Relaxed surfaces of Co2Pt3 (I4/mmm)

Miller indices refer to the conventional cell with roughly a = 2.7 Å, c = 19.0 Å. A slab's termination, or an adsorbate's site, needn't be the most stable one. Unless it was free, the lattice is the bulk crystal's, which may come from another functional.

A (105) slab (10 Co and 15 Pt atoms, net moment 26.2 μB), relaxed in r2SCAN:
25
Lattice="2.6988 0 0 -1.3494 11.6036 0 0 0 23.1436" pbc="T T F"
Pt -0.008 2.968 7.128
Co 1.365 0.68 7.219
Pt 1.344 5.47 7.202
Pt 1.377 10.025 7.197
Co 0.009 7.678 7.293
Pt 0.009 1.371 9.311
Co 0.002 10.707 9.342
Pt 1.344 3.887 9.448
Co -0.003 6.117 9.377
Pt 1.345 8.429 9.404
Pt 1.346 11.436 11.491
Co 0.001 4.597 11.575
Pt 1.349 6.896 11.572
Co -0.001 9.195 11.569
Pt 1.353 2.356 11.653
Pt 1.354 5.363 13.74
Pt 1.354 9.904 13.695
Pt 1.34 0.817 13.833
Co -0.002 3.085 13.801
Co 0.003 7.675 13.767
Co -0.016 1.508 15.925
Pt 1.322 3.767 15.946
Co -0.009 6.114 15.851
Pt 1.354 8.322 15.941
Pt 0.008 10.824 16.016

A (001) slab (4 Co and 6 Pt atoms, net moment 10.6 μB), relaxed in r2SCAN:
10
Lattice="2.6988 0 0 0 2.6988 0 0 0 30.9704" pbc="T T F"
Pt 0 0 7.119
Co 1.349 1.349 8.859
Pt 0 0 10.775
Co 1.349 1.349 12.611
Pt 0 0 14.42
Pt 1.349 1.349 16.551
Co 0 0 18.36
Pt 1.349 1.349 20.195
Co 0 0 22.111
Pt 1.349 1.349 23.851

A (110) slab (12 Co and 18 Pt atoms, net moment 32 μB), relaxed in r2SCAN:
30
Lattice="3.8167 0 0 -1.9083 9.4404 0 0 0 23.7617" pbc="T T F"
Pt 0 3.658 7.102
Pt 1.908 5.782 7.102
Pt 0 0 7.155
Co 1.908 1.85 7.192
Co 0 7.59 7.192
Pt 1.908 0 9.039
Co 0 1.861 9.004
Pt 1.908 3.659 9.001
Pt 0 5.781 9.001
Co 1.908 7.58 9.004
Pt 0 0 10.936
Co 1.908 1.863 10.941
Pt 0 3.654 10.922
Pt 1.908 5.787 10.922
Co 0 7.577 10.941
Pt 1.908 0 12.826
Co 0 1.863 12.821
Pt 1.908 3.654 12.84
Pt 0 5.787 12.84
Co 1.908 7.577 12.821
Pt 0 0 14.723
Co 1.908 1.861 14.758
Pt 0 3.659 14.76
Pt 1.908 5.781 14.76
Co 0 7.58 14.758
Pt 1.908 0 16.607
Co 0 1.85 16.57
Co 1.908 7.59 16.57
Pt 1.908 3.658 16.659
Pt 0 5.782 16.659

A (104) slab (18 Co and 27 Pt atoms, net moment 47.2 μB), relaxed in r2SCAN with the first 17 atoms held:
45
Lattice="2.6988 0 0 0 21.749 0 0 0 24.4832" pbc="T T F"
Co 0 2.563 10.345
Pt 1.349 0.334 10.624
Pt 0 19.564 10.738
Co 1.349 17.335 11.018
Pt 0 15.051 11.267
Co 1.349 12.768 11.516
Pt 0 10.539 11.796
Pt 1.349 8.02 11.91
Co 0 5.79 12.19
Pt 1.349 3.507 12.438
Co 0 1.224 12.687
Pt 1.349 20.744 12.967
Pt 0 18.224 13.081
Co 1.349 15.995 13.361
Pt 0 13.712 13.61
Co 1.349 11.429 13.859
Pt 0 9.199 14.139
Pt 0 13.073 7.144
Pt 1.349 10.62 7.243
Co 0 8.423 7.575
Pt 1.349 6.185 7.773
Co 0 3.869 8.118
Pt 1.349 1.668 8.254
Pt 0 20.932 8.41
Co 1.349 18.693 8.736
Pt 0 16.455 8.953
Co 1.349 14.134 9.127
Pt 0 11.878 9.479
Pt 1.349 9.326 9.585
Co 0 7.09 9.832
Pt 1.349 4.823 10.12
Pt 1.349 6.689 14.244
Co 0 4.488 14.562
Pt 1.349 2.199 14.739
Co 0 21.64 15.03
Pt 1.349 19.284 15.379
Pt 0 16.833 15.462
Co 1.349 14.642 15.602
Pt 0 12.334 15.931
Co 1.349 10.097 16.121
Pt 0 7.849 16.477
Co 0 3.195 16.737
Pt 1.349 5.384 16.651
Pt 1.349 0.918 17.097
Co 0 20.518 17.117

A (104) slab (18 Co and 27 Pt atoms, net moment 47.3 μB), relaxed in r2SCAN with the first 17 atoms held:
45
Lattice="2.6988 0 0 0 21.749 0 0 0 24.514" pbc="T T F"
Co 0 11.148 10.375
Pt 1.349 8.865 10.624
Co 0 6.582 10.873
Pt 1.349 4.353 11.153
Pt 0 1.833 11.267
Co 1.349 21.353 11.547
Pt 0 19.07 11.796
Co 1.349 16.787 12.045
Pt 0 14.557 12.324
Pt 1.349 12.038 12.438
Co 0 9.809 12.718
Pt 1.349 7.526 12.967
Co 0 5.242 13.216
Pt 1.349 3.013 13.496
Pt 0 0.494 13.61
Co 1.349 20.014 13.89
Pt 0 17.73 14.139
Pt 0 21.612 7.169
Co 1.349 19.389 7.509
Pt 0 17.184 7.594
Pt 1.349 14.714 7.77
Co 0 12.47 8.126
Pt 1.349 10.234 8.303
Co 0 7.908 8.632
Pt 1.349 5.702 8.779
Pt 0 3.225 8.945
Co 1.349 0.961 9.145
Pt 0 20.394 9.506
Co 1.349 18.089 9.687
Pt 0 15.886 9.996
Pt 1.349 13.373 10.11
Co 1.349 15.474 14.425
Pt 0 13.244 14.661
Pt 1.349 10.73 14.758
Co 0 8.512 15.068
Pt 1.349 6.133 15.365
Co 0 3.907 15.476
Pt 1.349 1.649 15.82
Pt 0 20.915 15.982
Co 1.349 18.717 16.117
Pt 0 16.4 16.488
Co 1.349 14.169 16.642
Pt 0 11.924 17.002
Co 0 7.357 17.144
Pt 1.349 9.487 17.173

A (103) slab (10 Co and 15 Pt atoms, net moment 26.1 μB), relaxed in r2SCAN with the first 9 atoms held:
25
Lattice="2.6988 0 0 -1.3494 10.2718 0 0 0 26.0896" pbc="T T F"
Pt 1.349 2.658 11.138
Pt 0 0.168 11.539
Co 0 8.257 12.071
Pt 1.349 6.017 12.578
Co 0 3.777 13.086
Pt 1.349 1.595 13.618
Pt 1.349 9.376 14.019
Co 0 7.194 14.551
Pt 1.349 4.954 15.059
Co -0.021 10.213 7.375
Pt 1.33 8.082 7.65
Co -0.012 5.884 8.245
Pt 1.349 3.744 8.592
Pt -0.01 1.341 8.975
Co -0.002 9.319 9.601
Pt 1.358 7.075 10.148
Co -0.001 4.816 10.586
Co 0.001 2.748 15.586
Pt 1.356 0.555 16.073
Pt 1.355 8.314 16.468
Co 0.008 6.114 17.049
Pt 1.355 3.844 17.539
Co 0.013 1.655 18.005
Pt 0.021 9.778 18.553
Pt 1.365 7.355 18.912

A (104) slab (18 Co and 27 Pt atoms, net moment 47.4 μB), relaxed in r2SCAN:
45
Lattice="2.6988 0 0 0 21.749 0 0 0 24.6489" pbc="T T F"
Pt 0 2.993 7.133
Co 1.349 0.809 7.503
Pt 0 20.327 7.644
Co 1.349 18.033 8.012
Pt 0 15.84 8.123
Pt 1.349 13.363 8.339
Co 0 11.122 8.678
Pt 1.349 8.891 8.861
Pt 1.349 4.402 9.151
Co 0 6.585 9.196
Pt 0 1.798 9.469
Co 1.349 21.274 9.711
Pt 0 19.014 10.009
Co 1.349 16.732 10.21
Pt 0 14.536 10.539
Pt 1.349 12.011 10.672
Co 0 9.781 10.932
Pt 1.349 7.528 11.196
Co 0 5.211 11.316
Pt 1.349 3.02 11.634
Pt 0 0.482 11.764
Co 1.349 20.013 12.071
Pt 0 17.73 12.324
Co 1.349 15.448 12.577
Pt 0 13.23 12.885
Pt 1.349 10.692 13.015
Co 0 8.501 13.332
Pt 1.349 6.184 13.453
Co 0 3.931 13.717
Pt 1.349 1.701 13.977
Pt 0 20.925 14.11
Co 1.349 18.729 14.439
Pt 0 16.447 14.64
Co 1.349 14.187 14.938
Pt 0 11.914 15.18
Co 0 7.127 15.453
Pt 1.349 9.309 15.498
Pt 1.349 4.821 15.788
Co 0 2.59 15.971
Pt 1.349 0.349 16.31
Pt 0 19.621 16.526
Co 1.349 17.428 16.637
Pt 0 15.134 17.005
Co 1.349 12.903 17.146
Pt 0 10.719 17.516

A (103) slab (20 Co and 30 Pt atoms, net moment 52.6 μB), relaxed in r2SCAN:
50
Lattice="2.6988 0 0 0 20.5435 0 0 0 26.6218" pbc="T T F"
Pt 0 20.365 7.211
Co 1.349 18.235 7.826
Co 0 7.831 7.856
Pt 1.349 5.714 8.078
Pt 0 16.067 8.155
Pt 0 3.336 8.541
Pt 1.349 13.657 8.586
Co 1.349 1.129 9.021
Co 0 11.455 9.166
Pt 1.349 9.254 9.47
Pt 0 19.475 9.714
Co 0 6.91 10.045
Co 1.349 17.2 10.139
Pt 1.349 4.736 10.633
Pt 0 15.058 10.693
Pt 0 2.226 10.999
Pt 1.349 12.566 11.04
Co 0 10.36 11.523
Co 1.349 0.078 11.657
Pt 1.349 8.125 11.993
Pt 0 18.389 12.142
Co 0 5.88 12.551
Co 1.349 16.163 12.654
Pt 1.349 3.7 13.092
Pt 0 13.997 13.145
Pt 0 1.253 13.529
Pt 1.349 11.501 13.477
Co 0 9.334 13.968
Co 1.349 19.617 14.071
Pt 1.349 7.108 14.48
Pt 0 17.372 14.629
Co 0 4.876 14.965
Co 1.349 15.138 15.098
Pt 1.349 2.728 15.623
Pt 0 12.931 15.582
Pt 1.349 10.439 15.929
Pt 0 0.218 15.988
Co 0 8.297 16.482
Co 1.349 18.587 16.577
Pt 1.349 6.022 16.908
Pt 0 16.243 17.152
Co 1.349 14.042 17.456
Co 0 3.825 17.601
Pt 0 11.84 18.036
Pt 1.349 1.618 18.081
Pt 1.349 9.431 18.466
Pt 0 19.783 18.544
Co 0 7.262 18.796
Co 1.349 17.666 18.765
Pt 1.349 5.132 19.411

A (107) slab (12 Co and 18 Pt atoms, net moment 31.9 μB), relaxed in r2SCAN:
30
Lattice="2.6988 0 0 -1.3494 13.3545 0 0 0 25.1138" pbc="T T F"
Pt -0.002 10.93 7.185
Co 1.347 13.028 7.562
Pt 1.337 1.937 7.846
Co -0.013 4.135 8.212
Pt 1.333 6.363 8.456
Pt -0.005 8.783 8.879
Co 1.353 10.996 9.379
Pt 0.016 13.326 9.77
Co 0.003 2.23 10.057
Pt 1.345 4.465 10.388
Pt -0.008 6.948 10.88
Co 1.343 9.184 11.147
Pt 0.002 11.442 11.641
Co 0.008 0.338 12.03
Pt 1.351 2.564 12.291
Pt -0.002 5.049 12.823
Co 1.341 7.275 13.084
Pt -0.002 9.525 13.472
Co 1.356 11.783 13.966
Pt 1.357 0.664 14.233
Pt 0.004 3.148 14.726
Co 1.346 5.382 15.056
Pt -0.016 7.641 15.344
Co 1.346 9.972 15.735
Pt 0.005 12.184 16.235
Pt 0.016 1.25 16.658
Co 1.362 3.478 16.902
Pt 0.013 5.676 17.268
Co 1.352 7.939 17.552
Pt 0.002 10.037 17.929

A (307) slab (26 Co and 39 Pt atoms, net moment 68.4 μB), relaxed in r2SCAN:
65
Lattice="2.6988 0 0 -1.3494 29.8549 0 0 0 25.0667" pbc="T T F"
Pt 0.014 14.353 7.189
Pt 1.321 28.082 7.52
Co -0.013 6.165 7.55
Pt 1.372 11.973 7.741
Co 1.354 19.925 7.768
Pt 1.342 4.078 7.985
Pt -0.001 17.823 8.247
Co -0.032 25.984 8.263
Co 0.009 9.86 8.484
Pt 0.003 1.756 8.627
Pt 1.341 23.856 8.737
Pt 1.342 7.708 9.049
Co 1.354 15.676 8.985
Pt 0.005 21.464 9.239
Co -0.007 29.464 9.283
Pt 0.003 13.574 9.715
Co -0.001 5.438 9.834
Co 1.352 19.219 10.053
Pt 1.342 27.316 10.059
Pt 1.346 11.119 10.296
Pt 1.349 3.306 10.612
Co -0.006 25.056 10.664
Pt 0.001 17.038 10.842
Co -0.006 8.986 10.988
Pt -0.005 0.865 11.175
Pt 1.35 22.903 11.312
Co 1.352 14.858 11.559
Pt 1.343 6.806 11.666
Pt 0.007 20.493 11.884
Co -0.003 28.632 11.955
Pt 0.001 12.739 12.237
Co 0 4.635 12.38
Pt 1.349 26.439 12.533
Co 1.349 18.389 12.687
Pt 1.349 10.285 12.83
Co 0.003 24.247 13.112
Pt 1.342 2.531 13.183
Pt 0.006 16.218 13.401
Co -0.003 8.166 13.507
Pt -0.001 0.121 13.755
Pt 1.354 22.159 13.891
Co 1.355 14.038 14.078
Pt 1.348 5.986 14.225
Co 0.006 27.823 14.403
Pt 0.001 19.718 14.455
Pt 0.003 11.905 14.77
Co -0.003 3.805 15.014
Pt 1.357 25.562 15.007
Co 1.35 17.586 15.232
Pt 1.347 9.45 15.352
Pt 1.345 1.56 15.827
Co 0.007 23.414 15.784
Pt 0.008 15.316 16.018
Co -0.005 7.348 16.081
Pt 1.358 29.022 16.33
Pt 1.346 21.268 16.439
Co 1.34 13.164 16.583
Pt 1.351 5.201 16.82
Co 0.032 26.895 16.803
Pt 0.007 18.946 17.081
Co -0.005 3.099 17.299
Pt -0.023 11.051 17.326
Co 1.363 16.859 17.516
Pt 1.378 24.796 17.546
Pt 1.335 8.67 17.877

A (2 1 11) slab (22 Co and 33 Pt atoms, net moment 58.5 μB), relaxed in r2SCAN:
55
Lattice="6.0347 0 0 1.8104 11.5406 0 0 0 24.9167" pbc="T T F"
Co 1.711 2.312 7.303
Pt 2.384 9.198 7.497
Pt 1.212 4.785 7.621
Pt 6.076 0.436 7.71
Co 6.647 7.451 8.063
Co 5.474 3.01 8.167
Pt 6.032 9.955 8.339
Pt 3.638 1.198 8.504
Pt 4.848 5.553 8.512
Co 4.291 8.163 8.942
Co 3.077 3.725 9.019
Pt 3.673 10.65 9.315
Pt 2.473 6.314 9.42
Pt 1.249 1.843 9.674
Co 1.809 8.856 9.938
Co 6.641 4.396 10.061
Pt 7.257 11.33 10.383
Pt 6.054 6.93 10.52
Pt 4.823 2.562 10.616
Co 5.428 9.527 10.9
Co 4.197 5.094 11.048
Pt 3.023 0.48 11.334
Pt 3.629 7.647 11.464
Pt 2.417 3.272 11.593
Co 3.04 10.194 11.876
Co 1.847 5.784 12.029
Pt 0.608 1.158 12.353
Pt 7.242 8.331 12.458
Pt 6.03 3.963 12.563
Co 6.601 10.877 12.888
Co 5.409 6.468 13.04
Pt 4.221 1.849 13.324
Pt 4.819 9.015 13.453
Pt 3.615 4.64 13.583
Co 2.441 0.027 13.868
Co 3.021 7.135 14.017
Pt 1.815 2.559 14.301
Pt 2.395 9.731 14.397
Pt 1.191 5.331 14.533
Co 6.032 0.725 14.855
Co 6.639 7.805 14.979
Pt 5.389 3.278 15.243
Pt 5.976 10.347 15.497
Pt 4.776 6.012 15.602
Co 3.562 1.395 15.897
Co 4.158 8.498 15.975
Pt 3 3.922 16.413
Pt 3.6 11.108 16.404
Pt 2.417 6.706 16.578
Co 1.165 2.111 16.749
Co 1.801 9.21 16.854
Pt 6.597 4.685 17.207
Pt 5.427 0.336 17.296
Pt 6.065 7.464 17.42
Co 4.927 2.809 17.613
